Relaxed structures from a DFT study of cleavage through a sheet of Si on Pt sites in the (111) plane of Pt (Fm-3m); 3.72 Si per nm² or 1 per 4 primitive cells of the plane, neutral cell, cut between atomic planes 2.27 Å apart

They can include metastable forms, forms that only their symmetry keeps from distorting, and reference structures, such as a clean host or a free molecule. Many lattices were held, and may come from another functional. Learned potentials proposed many of the starting structures, and made any amorphous part.

A slab (27 Pt and 1 Si atoms), relaxed in r2SCAN with the first 4 atoms held:
28
Lattice="5.5716 0 0 2.7858 4.8252 0 0 0 26.1" pbc="T T F"
Pt 1.393 0.804 13.074
Pt 4.179 0.804 13.074
Pt 2.786 3.217 13.074
Pt 5.572 3.217 13.074
Pt 1.39 0.833 6.232
Pt 4.177 0.834 6.24
Pt 2.784 3.245 6.241
Pt 5.568 3.246 6.24
Pt 2.782 1.623 8.549
Pt 5.569 1.625 8.549
Pt 4.174 4.038 8.549
Pt 6.961 4.037 8.548
Pt 2.781 0.006 10.81
Pt 5.568 0.008 10.81
Pt 4.175 2.419 10.817
Pt 6.962 2.418 10.81
Pt 2.797 1.598 15.349
Pt 4.176 4.017 15.349
Pt 6.972 4.017 15.334
Pt 5.584 1.613 15.352
Pt 2.811 0.027 17.637
Pt 2.821 4.797 17.648
Pt 4.195 2.411 17.656
Pt 6.948 2.4 17.65
Si 1.409 0.828 19.714
Pt 4.608 0.84 19.975
Pt 2.617 2.876 19.971
Pt 5.369 3.591 19.976

A periodic cell of the crystal with a sheet of the guest (Pt27Si), relaxed in r2SCAN with its height free:
{"group": "R-3m", "cell": {"a": 5.572, "c": 47.466}, "sites": [["Pt", "6c", 0, 0, 0.0719], ["Pt", "6c", 0, 0, 0.2141], ["Pt", "6c", 0, 0, 0.3573], ["Pt", "9d", 0, 0.5, 0.5], ["Pt", "18h", 0.0003, 0.5002, 0.3574], ["Pt", "18h", 0.0009, 0.5005, 0.0721], ["Pt", "18h", 0.0048, 0.5024, 0.2128], ["Si", "3b", 0, 0, 0.5]]}

A periodic cell of the crystal with a sheet of the guest (27 Pt and 1 Si atoms), relaxed in r2SCAN with its height free:
28
Lattice="5.5716 0 0 2.7858 4.8252 0 -2.7858 -1.6084 15.9799" pbc="T T T"
Pt 2.832 3.34 0.962
Pt 1.397 0.978 1.115
Pt 5.568 3.394 1.063
Pt 4.208 0.943 1.177
Pt 2.814 1.685 3.395
Pt 5.605 1.684 3.412
Pt 4.209 4.091 3.369
Pt 7.007 4.073 3.393
Pt 0.043 -0.01 5.675
Pt 2.819 -0.01 5.676
Pt 1.431 2.402 5.681
Pt 4.214 2.408 5.681
Pt 4.216 0.723 7.945
Pt 1.431 0.726 7.969
Pt 2.824 3.135 7.963
Pt 5.611 3.135 7.964
Pt -1.357 -0.967 10.236
Pt 1.427 -0.917 10.22
Pt 0.042 1.498 10.257
Pt 2.814 1.496 10.262
Pt -0.027 -0.101 12.443
Pt 2.85 -0.128 12.438
Pt 4.194 2.373 12.484
Pt 1.424 2.032 13.117
Pt 2.728 -1.398 14.812
Pt 0.048 -1.246 14.834
Pt 4.041 0.997 14.754
Si 1.52 0.773 15.12
